Relaxed point defects in Ga2S3 (Cc)

Each is one defect in a periodic cell, named by the atoms that it adds and removes. Nearby atoms may have rearranged, and its site needn't be the most stable one. Unless it was free, the lattice is the bulk crystal's, which may come from another functional.

One interstitial S atom (Ga32S49), relaxed in r2SCAN with the lattice free:
81
Lattice="0.1135 -12.9881 -0.0115 -11.3501 -6.3952 -0.0084 7.5726 -13.0627 -12.069" pbc="T T T"
Ga 1.775 -28.627 -11.966
S 4.511 -17.082 -11.721
S -3.829 -29.833 -11.478
S 1.79 -26.348 -11.495
S -3.655 -23.341 -11.498
S 2.01 -20.028 -11.503
S 0.001 -23.2 -11.418
S 5.82 -20.375 -11.42
S -0.258 -16.798 -11.408
S 5.486 -13.633 -11.426
S -1.87 -26.601 -11.323
S 3.78 -23.317 -11.317
S -2.052 -20.072 -11.289
S 3.017 -16.525 -10.421
Ga -3.726 -23.353 -9.188
Ga 1.987 -20.076 -9.179
Ga 1.765 -13.521 -9.177
Ga -5.512 -26.437 -9.123
Ga 0.087 -23.072 -9.099
Ga -3.901 -16.893 -9.141
Ga -0.101 -16.653 -9.107
Ga 5.65 -13.531 -9.111
S -5.628 -22.165 -8.478
S 0.081 -18.898 -8.489
S -0.084 -12.313 -8.458
S -1.911 -22.128 -8.418
S 3.882 -19.002 -8.408
S -5.737 -15.66 -8.395
S -2.072 -15.725 -8.365
S 3.698 -12.501 -8.386
S -3.764 -25.373 -8.302
S 1.888 -22.095 -8.296
S -3.922 -18.92 -8.293
S 1.487 -15.457 -8.132
Ga -5.617 -22.049 -6.169
Ga 0.092 -18.849 -6.177
Ga -0.023 -12.327 -6.15
Ga -7.403 -25.513 -6.091
Ga -1.77 -22.299 -6.113
Ga -5.66 -15.565 -6.081
Ga 3.836 -12.606 -6.065
Ga -1.855 -15.831 -6.046
S -7.489 -23.262 -5.477
S -1.789 -20.056 -5.497
S -1.893 -13.554 -5.479
S -7.533 -16.764 -5.381
S 1.823 -13.516 -5.371
S -3.885 -10.25 -5.396
S 1.818 -7.056 -5.391
S -5.741 -20.039 -5.269
S -3.838 -16.757 -5.292
S -0.049 -16.845 -5.269
S -0.111 -10.315 -5.258
S -5.763 -13.542 -5.209
Ga -1.864 -13.579 -3.169
Ga -1.846 -7.158 -3.187
Ga -7.499 -16.812 -3.059
Ga -9.391 -13.35 -3.081
Ga 1.977 -13.422 -3.063
Ga -7.576 -10.295 -3.148
Ga -3.735 -10.155 -3.084
Ga -3.612 -16.703 -2.948
S -3.736 -6.016 -2.483
S -9.404 -15.599 -2.438
S -1.771 -15.627 -2.371
S -3.753 -12.4 -2.433
S -0.008 -12.44 -2.364
S -5.703 -9.152 -2.375
S -9.458 -9.084 -2.449
S -0.02 -5.989 -2.362
S -7.633 -12.309 -2.254
S -1.928 -9.173 -2.291
S -7.585 -18.848 -2.222
S -5.601 -15.726 -2.202
Ga -3.551 -6.111 -0.17
Ga -9.538 -15.559 -0.117
Ga 0.049 -12.614 -0.053
Ga -3.77 -12.287 -0.114
Ga -5.575 -9.235 -0.056
Ga -9.421 -9.004 -0.144
Ga -11.225 -12.528 -0.045
